Relaxed crystal structures

K2HgSiSe4 (I-42m), relaxed in r2SCAN+rVV10:
{"group": "I-42m", "cell": {"a": 7.924, "c": 6.808}, "sites": [["K", "4c", 0, 0.5, 0], ["Hg", "2a", 0, 0, 0], ["Si", "2b", 0, 0, 0.5], ["Se", "8i", 0.1628, 0.1628, 0.2932]]}

Na2CdSiSe4 (I-42m), relaxed in r2SCAN+rVV10:
{"group": "I-42m", "cell": {"a": 7.485, "c": 6.672}, "sites": [["Na", "4c", 0, 0.5, 0], ["Cd", "2a", 0, 0, 0], ["Si", "2b", 0, 0, 0.5], ["Se", "8i", 0.1735, 0.1735, 0.2937]]}

Na2CdSiSe4 (I-4), relaxed in r2SCAN+rVV10:
{"group": "I-4", "cell": {"a": 6.724, "c": 9.566}, "sites": [["Na", "2a", 0, 0, 0], ["Na", "2c", 0, 0.5, 0.25], ["Cd", "2d", 0, 0.5, 0.75], ["Si", "2b", 0, 0, 0.5], ["Se", "8g", 0.3039, 0.2849, 0.1213]]}

Na2CdSnS4 (I-42m), relaxed in r2SCAN+rVV10:
{"group": "I-42m", "cell": {"a": 7.281, "c": 6.618}, "sites": [["Na", "4c", 0, 0.5, 0], ["Cd", "2a", 0, 0, 0], ["Sn", "2b", 0, 0, 0.5], ["S", "8i", 0.1818, 0.1818, 0.2713]]}

Na2CdSnS4 (P2/m), relaxed in r2SCAN+rVV10:
{"group": "P2/m", "cell": {"a": 6.634, "b": 3.815, "c": 6.913, "beta": 108.36}, "sites": [["Cd", "1a", 0, 0, 0], ["Sn", "1e", 0.5, 0.5, 0], ["Na", "1f", 0, 0.5, 0.5], ["Na", "1g", 0.5, 0, 0.5], ["S", "2m", 0.7317, 0, 0.2257], ["S", "2n", 0.2591, 0.5, 0.2181]]}

Na2ZnSnS4 (I-42m), relaxed in r2SCAN+rVV10:
{"group": "I-42m", "cell": {"a": 7.261, "c": 6.31}, "sites": [["Na", "4c", 0, 0.5, 0], ["Zn", "2a", 0, 0, 0], ["Sn", "2b", 0, 0, 0.5], ["S", "8i", 0.1753, 0.1753, 0.2467]]}
